Relaxed structures: Ga on InAlAs2(001)

The contact is strained to fit the semiconductor's face, in one or more orientations, and the learned potential PET-MAD chose the terminations. DFT then relaxed each cell, with the semiconductor's middle held.

A periodic cell with two interfaces (Al24As54Ga65In24), relaxed in r2SCAN:
167
Lattice="8.3112 0 0 0 12.4669 0 -2.1312 -6.3283 37.7224" pbc="T T T"
As 2.078 0 0
As 6.233 0 0
As 2.078 4.156 0
As 6.233 4.156 0
As 2.078 8.311 0
As 6.233 8.311 0
In 2.078 2.078 1.603
In 6.233 2.078 1.603
In 2.078 6.233 1.603
In 6.233 6.233 1.603
In 2.078 10.389 1.603
In 6.233 10.389 1.603
As 0 2.078 3.206
As 4.156 2.078 3.206
As 0 6.233 3.206
As 4.156 6.233 3.206
As 0 10.389 3.206
As 4.156 10.389 3.206
Al 0 0 4.554
Al 4.156 0 4.554
Al 0 4.156 4.554
Al 4.156 4.156 4.554
Al 0 8.311 4.554
Al 4.156 8.311 4.554
As 2.075 0.003 5.907
As 6.234 0.011 5.903
As 2.077 4.144 5.904
As 6.233 4.155 5.909
As 2.077 8.302 5.905
As 6.233 8.31 5.899
In 2.072 2.075 7.52
In 6.231 2.081 7.518
In 2.076 6.219 7.503
In 6.229 6.239 7.504
In 2.067 10.386 7.497
In 6.235 10.392 7.488
As -0.005 2.081 9.128
As 4.152 2.075 9.124
As -0.003 6.234 9.104
As 4.151 6.226 9.104
As -0.011 10.381 9.099
As 4.155 10.393 9.077
Al 4.142 8.324 10.419
Al -0.01 -0.015 10.456
Al 4.149 -0.019 10.453
Al -0.011 4.171 10.473
Al 4.161 4.156 10.473
Al -0.001 8.308 10.456
As 6.223 -0.059 11.827
As 2.07 0 11.817
As 2.075 4.227 11.818
As 6.204 8.26 11.783
As 2.089 8.391 11.822
As 6.231 4.127 11.874
Ga 2.077 2.121 13.139
Ga 6.204 -2.17 13.174
Ga 6.272 2.003 13.224
Ga 6.194 6.23 13.235
Ga 2.117 6.334 13.195
Ga 2.046 -2.022 13.275
Ga 0.083 1.922 14.611
Ga 4.094 2.051 14.573
Ga 0.033 6.315 14.562
Ga -0.142 -2.243 14.714
Ga 4.251 -2.068 14.706
Ga 4.099 6.208 14.757
Ga -0.01 4.2 15.919
Ga 6.242 2.427 16.005
Ga 2.063 -2.243 16.077
Ga 6.275 6.563 16.143
Ga -0.068 -0.093 16.209
Ga 4.331 0.049 16.182
Ga 4.043 4.123 16.23
Ga 2.107 2.079 16.311
Ga 2.05 6.404 16.382
Ga 0.105 8.262 16.401
Ga 4.146 8.364 16.361
Ga 6.219 -2.08 16.522
Ga 2.204 -0.2 17.754
Ga 6.27 4.532 17.769
Ga 6.266 0.83 17.94
Ga 1.581 4.252 17.938
Ga 3.386 8.351 18.806
Ga 3.983 3.712 18.905
Ga -0.393 8.254 18.884
Ga 5.705 -2.911 18.977
Ga 4.381 -0.692 18.977
Ga -0.018 -0.257 19.022
Ga 5.562 6.725 19.066
Ga 1.453 -2.485 19.17
Ga 1.624 1.943 19.217
Ga -0.707 3.015 19.308
Ga 2.875 5.987 19.51
Ga 0.006 5.812 19.573
Ga 5.03 1.761 20.073
Ga 4.348 8.57 21.386
Ga 6.398 -2.133 21.486
Ga -0.082 -0.306 21.54
Ga 2.681 2.022 21.477
Ga 3.928 4.447 21.519
Ga 0.219 8.451 21.465
Ga 2.124 -2.067 21.635
Ga 4.076 -0.297 21.575
Ga 6.09 6.124 21.575
Ga -0.245 4.299 21.671
Ga 6.883 1.977 21.773
Ga 1.713 6.174 21.775
Ga 6.485 8.211 23.049
Ga 6.002 -0.145 23.15
Ga 1.893 0.043 23.085
Ga 1.844 3.967 23.11
Ga 2.423 8.262 23.102
Ga 5.909 4.073 23.153
Ga 6.286 -2.205 24.535
Ga 2.105 -2.085 24.501
Ga 6.006 1.966 24.53
Ga 2.143 6.12 24.518
Ga 6.244 6.142 24.531
Ga 1.866 2.003 24.608
As 0.037 -2.185 25.893
As 4.177 -2.174 25.877
As -0.223 1.986 25.917
As 3.971 1.977 25.933
As 0.028 6.148 25.862
As 4.176 6.155 25.917
In -0.018 -4.258 27.501
In 4.101 -4.228 27.515
In -0.081 -0.105 27.503
In 4.092 -0.114 27.514
In -0.074 4.077 27.497
In 4.097 4.066 27.518
As 2.034 -4.253 29.13
As 6.198 -4.25 29.1
As 2.005 -0.099 29.109
As 6.166 -0.103 29.124
As 2.007 4.063 29.109
As 6.174 4.07 29.122
Al 2.017 -2.169 30.472
Al 6.178 -2.18 30.469
Al 2.022 1.982 30.461
Al 6.181 1.984 30.467
Al 2.023 6.133 30.473
Al 6.178 6.147 30.468
As -0.058 -2.173 31.825
As 4.099 -2.174 31.821
As -0.053 1.983 31.82
As 4.1 1.984 31.818
As -0.056 6.14 31.823
As 4.102 6.139 31.823
In -0.053 -4.25 33.424
In 4.102 -4.25 33.424
In -0.053 -0.095 33.424
In 4.102 -0.095 33.424
In -0.053 4.061 33.424
In 4.102 4.061 33.424
As 2.024 -4.25 35.027
As 6.18 -4.25 35.027
As 2.024 -0.095 35.027
As 6.18 -0.095 35.027
As 2.024 4.061 35.027
As 6.18 4.061 35.027
Al 2.024 -2.173 36.375
Al 6.18 -2.173 36.375
Al 2.024 1.983 36.375
Al 6.18 1.983 36.375
Al 2.024 6.139 36.375
Al 6.18 6.139 36.375

A periodic cell with two interfaces (Al24As55Ga64In24), relaxed in r2SCAN:
167
Lattice="-8.3112 0 0 -4.1556 -12.4669 0 -1.1534 1.7438 37.924" pbc="T T T"
As -10.389 -8.311 0
As -6.233 -8.311 0
As -6.233 -4.156 0
As -2.078 -4.156 0
As -6.233 0 0
As -2.078 0 0
In -10.389 -10.389 1.603
In -6.233 -10.389 1.603
In -10.389 -6.233 1.603
In -6.233 -6.233 1.603
In -6.233 -2.078 1.603
In -2.078 -2.078 1.603
As -8.311 -10.389 3.206
As -4.156 -10.389 3.206
As -8.311 -6.233 3.206
As -4.156 -6.233 3.206
As -8.311 -2.078 3.206
As -4.156 -2.078 3.206
Al -8.311 -8.311 4.554
Al -4.156 -8.311 4.554
Al -8.311 -4.156 4.554
Al -4.156 -4.156 4.554
Al -8.311 0 4.554
Al -4.156 0 4.554
As -10.392 -8.318 5.912
As -6.237 -8.302 5.908
As -6.236 -4.13 5.901
As -2.081 -4.135 5.903
As -6.236 -0.022 5.903
As -2.081 -0.023 5.904
In -10.4 -10.417 7.495
In -6.252 -10.402 7.477
In -10.411 -6.216 7.483
In -6.253 -6.203 7.488
In -6.248 -2.076 7.542
In -2.093 -2.08 7.544
As -8.318 -10.429 9.092
As -4.182 -10.419 9.076
As -8.337 -6.199 9.079
As -4.178 -6.177 9.082
As -8.327 -2.085 9.158
As -4.174 -2.07 9.161
Al -8.348 -8.311 10.348
Al -4.173 -8.299 10.333
Al -8.349 -4.171 10.513
Al -4.19 -4.146 10.519
Al -8.333 0.011 10.491
Al -4.184 0.006 10.52
As -10.424 -8.262 11.669
As -6.255 -8.327 11.662
As -6.277 -4.191 11.892
As -2.116 -4.129 11.916
As -6.278 0.026 11.871
As -2.087 -0.011 11.925
Ga -10.356 -10.293 13.13
Ga -6.178 -10.322 13.147
Ga -10.404 -6.264 13.211
Ga -6.278 -6.347 13.168
Ga -6.327 -2.088 13.264
Ga -2.105 -2.074 13.388
Ga -8.342 -9.612 14.513
Ga -4.107 -9.455 14.457
Ga -8.325 -7.032 14.468
As -4.153 -6.918 14.48
Ga -4.339 -1.815 14.711
Ga -8.232 -1.802 14.928
Ga -6.159 -10.346 15.819
Ga -6.329 -5.926 15.919
Ga -2.197 -3.079 15.885
Ga -4.266 0.469 15.91
Ga -10.502 -10.29 16.012
Ga -9.724 -5.542 15.982
Ga -4.954 -3.749 16.331
Ga -8.338 0.412 16.402
Ga -7.852 -3.78 16.715
Ga -6.205 -1.393 16.666
Ga -9.38 -8.095 16.787
Ga -3.434 -6.696 17.018
Ga -6.325 -8.166 17.109
Ga -2.56 0.678 17.993
Ga -2.07 -1.967 18.145
Ga -4.617 -4.865 18.545
Ga -5.055 0.189 18.474
Ga -11.086 -10.659 18.713
Ga -3.943 -8.43 18.816
Ga -8.532 -5.215 18.895
Ga -8.162 -7.918 19.007
Ga -5.541 -2.428 18.964
Ga -8.587 -0.171 18.992
Ga -6.176 -9.667 19.349
Ga -8.064 -2.683 19.496
Ga -10.816 -5.44 19.754
Ga -6.311 -6.121 19.853
Ga -3.202 -2.897 20.18
Ga -9.901 -8.946 20.558
Ga -4.433 -0.365 20.859
Ga -1.888 -0.225 21.061
Ga -3.788 -7.185 21.192
Ga -11.931 -11.134 21.312
Ga -7.497 -4.392 21.565
Ga -5.497 -2.603 21.724
Ga -6.226 -10.175 21.949
Ga -9.403 -2.563 21.942
Ga -8.879 -6.744 22
Ga -6.343 -7.418 22.074
Ga -3.207 -4.605 22.169
Ga -8.768 -10.625 22.256
Ga -6.082 -0.316 23.053
Ga -10.25 -8.625 23.25
Ga -4.499 -8.719 23.343
Ga -8.714 -0.327 23.314
Ga -5.442 -4.535 23.376
Ga -9.375 -4.584 23.493
Ga -5.361 -2.293 24.641
Ga -9.46 -10.771 24.737
Ga -5.229 -10.814 24.692
Ga -5.426 -6.691 24.671
Ga -9.5 -6.695 24.807
Ga -9.332 -2.399 24.76
As -7.338 -10.724 26.048
As -3.212 -2.34 25.979
As -7.417 -6.663 26.145
As -11.631 -6.523 26.087
As -11.498 -10.728 26.161
As -7.318 -2.411 26.179
In -3.238 -4.411 27.646
In -11.53 -8.599 27.709
In -7.378 -4.539 27.712
In -3.197 -0.326 27.676
In -7.367 -8.711 27.755
In -7.341 -0.33 27.778
As -5.283 -8.658 29.336
As -9.462 -8.645 29.328
As -9.48 -4.483 29.286
As -5.289 -4.485 29.304
As -9.458 -0.332 29.323
As -5.246 -0.334 29.335
Al -9.455 -10.721 30.679
Al -5.296 -10.728 30.684
Al -9.461 -6.555 30.66
Al -5.295 -6.562 30.665
Al -9.456 -2.417 30.662
Al -5.296 -2.418 30.673
As -11.531 -10.728 32.03
As -7.378 -10.719 32.028
As -11.534 -6.568 32.024
As -7.381 -6.561 32.014
As -7.38 -2.411 32.02
As -3.219 -2.415 32.025
In -11.543 -8.645 33.626
In -7.387 -8.645 33.626
In -7.387 -4.49 33.626
In -3.231 -4.49 33.626
In -7.387 -0.334 33.626
In -3.231 -0.334 33.626
As -9.465 -8.645 35.229
As -5.309 -8.645 35.229
As -9.465 -4.49 35.229
As -5.309 -4.49 35.229
As -9.465 -0.334 35.229
As -5.309 -0.334 35.229
Al -9.465 -10.723 36.576
Al -5.309 -10.723 36.576
Al -9.465 -6.567 36.576
Al -5.309 -6.567 36.576
Al -9.465 -2.412 36.576
Al -5.309 -2.412 36.576

A periodic cell with two interfaces (Al12As30Ga38In12), relaxed in r2SCAN:
92
Lattice="4.1556 4.1556 0 -8.3112 4.1556 0 -2.1595 0.7834 41.2526" pbc="T T T"
As -6.233 4.156 0
As -2.078 4.156 0
As 2.078 4.156 0
In -2.078 2.078 1.603
In -6.233 6.233 1.603
In -2.078 6.233 1.603
As -4.156 2.078 3.206
As 0 2.078 3.206
As -4.156 6.233 3.206
Al -8.311 4.156 4.554
Al -4.156 4.156 4.554
Al 0 4.156 4.554
As -6.231 4.174 5.903
As -2.078 4.172 5.904
As 2.079 4.177 5.908
In -2.071 2.104 7.517
In -6.222 6.254 7.509
In -2.08 6.254 7.505
As -4.16 2.124 9.11
As 0.017 2.123 9.114
As -4.146 6.281 9.123
Al -8.299 4.21 10.474
Al -4.164 4.203 10.465
Al 0.028 4.208 10.457
As -2.061 4.151 11.794
As 2.098 4.249 11.851
As -6.231 4.263 11.854
Ga -2.069 6.246 13.081
Ga -1.984 2.148 13.313
Ga -6.295 6.374 13.299
As -4.173 2.175 14.517
As -4.09 6.346 14.509
Ga 0.024 2.218 14.874
Ga -4.651 4.278 15.686
Ga -7.26 4.1 15.804
Ga -0.606 4.493 16.065
Ga -0.978 0.934 17.017
Ga 1.374 3.053 17.221
Ga -2.676 5.101 17.501
Ga -5.005 3.122 18.115
Ga 0.938 5.462 18.325
Ga -3.377 7.522 18.3
Ga -0.855 2.974 18.529
Ga -5.231 5.65 18.495
Ga -2.111 4.622 20.077
Ga -8.088 4.108 20.642
Ga 1.833 4.607 20.675
Ga -6.44 6.267 20.807
Ga -0.228 6.159 20.97
Ga -0.656 2.42 21.12
Ga -4.441 4.521 21.086
Ga -2.715 6.408 22.02
Ga -1.193 4.065 23.032
Ga -5.451 5.635 23.21
Ga 1.041 5.363 23.265
Ga -8.018 5.859 23.546
Ga -3.549 3.999 23.877
Ga -6.709 3.567 24.202
Ga -5.418 8.001 24.182
Ga -0.153 3.441 25.437
Ga -4.148 2.048 25.531
Ga -4.228 6.02 25.547
Ga -2.107 6.932 26.644
Ga -6.291 7.103 26.608
As -2.129 2.81 26.783
Ga -6.339 4.917 27.936
Ga -2.254 4.876 28.127
Ga 2.077 4.89 28.156
As -4.325 4.942 29.447
As -0.094 4.945 29.421
As -8.326 4.952 29.479
In -4.259 2.854 31.044
In -0.076 2.89 31.059
In -4.234 7.018 31.056
As -2.17 2.864 32.643
As -6.312 7.026 32.664
As -2.164 7.01 32.667
Al -6.32 4.941 34.002
Al -2.165 4.933 34.006
Al 1.994 4.947 34.004
As -8.396 4.942 35.353
As -4.242 4.938 35.352
As -0.085 4.939 35.351
In -4.237 2.861 36.954
In -0.082 2.861 36.954
In -4.237 7.017 36.954
As -2.16 2.861 38.557
As -6.315 7.017 38.557
As -2.16 7.017 38.557
Al -6.315 4.939 39.905
Al -2.16 4.939 39.905
Al 1.996 4.939 39.905

A periodic cell with two interfaces (Al20As47Ga59In20), relaxed in r2SCAN:
146
Lattice="4.1556 8.3112 0 -8.3112 4.1556 0 -4.6806 0.0457 39.9606" pbc="T T T"
As -6.233 4.156 0
As -2.078 4.156 0
As 2.078 4.156 0
As -2.078 8.311 0
As 2.078 8.311 0
In -2.078 2.078 1.603
In -6.233 6.233 1.603
In -2.078 6.233 1.603
In 2.078 6.233 1.603
In -2.078 10.389 1.603
As -4.156 2.078 3.206
As 0 2.078 3.206
As -4.156 6.233 3.206
As 0 6.233 3.206
As -4.156 10.389 3.206
Al -8.311 4.156 4.554
Al -4.156 4.156 4.554
Al 0 4.156 4.554
Al -4.156 8.311 4.554
Al 0 8.311 4.554
As -6.234 4.158 5.897
As -2.077 4.153 5.907
As -6.233 8.31 5.897
As -2.077 8.312 5.904
As 2.08 8.312 5.896
In -2.068 2.069 7.505
In -6.238 6.234 7.499
In -2.079 6.235 7.507
In 2.086 6.233 7.492
In -2.065 10.397 7.5
As -4.145 2.085 9.108
As -8.305 6.237 9.114
As -4.165 6.223 9.101
As 0.013 6.249 9.094
As -4.147 10.387 9.09
Al -8.281 4.142 10.446
Al 0.004 4.177 10.438
Al -4.164 8.309 10.43
Al -4.134 4.156 10.464
Al -0.003 8.321 10.451
As -6.203 4.081 11.824
As -2.098 8.236 11.794
As -6.236 8.346 11.783
As 2.095 8.342 11.798
As -2.053 4.24 11.855
Ga -1.837 2.129 13.095
Ga -6.244 6.228 13.084
Ga -2.018 10.273 13.201
Ga -6.369 10.423 13.214
Ga -2.098 6.269 13.394
As -4.224 10.274 14.405
As -4.286 6.18 14.627
Ga -8.088 6.121 14.692
Ga 0.068 6.809 14.768
Ga -0.349 9.63 14.962
Ga -2.365 2.682 15.493
Ga -8.516 3.927 15.841
Ga -4.596 8.299 15.839
Ga -7.211 8.142 16.027
Ga -1.454 5.085 16.163
Ga -4.202 4.305 16.296
Ga -6.211 2.554 16.614
Ga 1.423 8.367 16.565
Ga -8.976 6.147 17.229
Ga 0.656 6.105 17.484
Ga -2.843 8.441 17.622
Ga -7.808 3.806 18.341
Ga -5.714 8.408 18.301
Ga -1.847 6.31 18.465
Ga -3.489 1.185 18.696
Ga -3.52 4.276 18.806
Ga -7.234 6.466 19.075
Ga -5.872 1.838 19.176
Ga -5.557 10.808 19.4
Ga -1.649 2.714 19.826
Ga -5.774 4.377 20.015
Ga 0.074 6.397 20.194
Ga -3.715 8.698 20.304
Ga -3.456 6.162 20.819
Ga -10.625 4.417 20.965
Ga -7.939 8.151 21.023
Ga -6.445 2.362 21.648
Ga -6.601 5.998 21.831
Ga -0.851 8.379 21.759
Ga -2.254 4.028 22.036
Ga -4.949 10.53 22.128
Ga -4.22 2.627 22.894
Ga -8.721 4.959 22.907
Ga -6.309 8.546 23.147
Ga -2.024 6.491 23.298
Ga -4.636 6.454 23.47
Ga -2.929 0.376 23.589
Ga -8.741 8.409 23.966
Ga -7.378 2.932 24.206
Ga -1.489 8.922 24.502
Ga -5.293 4.269 24.582
Ga -4.116 8.729 24.802
Ga -5.757 10.932 24.88
Ga -9.608 6.22 25.117
Ga -0.149 6.559 25.257
Ga -3.837 2.325 25.576
Ga -8.853 4.388 26.661
Ga -8.827 8.485 26.694
Ga -4.588 7.52 26.928
Ga -0.464 8.478 26.94
Ga -4.706 4.968 26.957
As -6.737 8.296 28.037
As -6.812 4.21 28.1
As -2.577 4.245 28.107
As -10.834 4.184 28.215
As -2.576 8.337 28.212
In -6.78 2.15 29.741
In -6.856 6.273 29.737
In -6.727 10.349 29.722
In -2.601 2.158 29.75
In -2.509 6.269 29.815
As -4.691 2.147 31.34
As -4.699 6.275 31.301
As -8.868 6.294 31.399
As -8.761 10.417 31.399
As -4.68 10.421 31.365
Al -8.846 4.195 32.712
Al -4.688 4.223 32.691
Al -4.668 8.331 32.692
Al -0.51 8.372 32.699
Al -8.827 8.357 32.751
As -2.592 8.353 34.05
As -10.914 4.205 34.066
As -6.761 4.201 34.055
As -2.615 4.206 34.062
As -6.736 8.352 34.068
In -6.758 2.124 35.662
In -10.914 6.279 35.662
In -6.758 6.279 35.662
In -2.603 6.279 35.662
In -6.758 10.435 35.662
As -4.681 2.124 37.265
As -8.836 6.279 37.265
As -4.681 6.279 37.265
As -8.836 10.435 37.265
As -4.681 10.435 37.265
Al -8.836 4.201 38.613
Al -4.681 4.201 38.613
Al -8.836 8.357 38.613
Al -4.681 8.357 38.613
Al -0.525 8.357 38.613
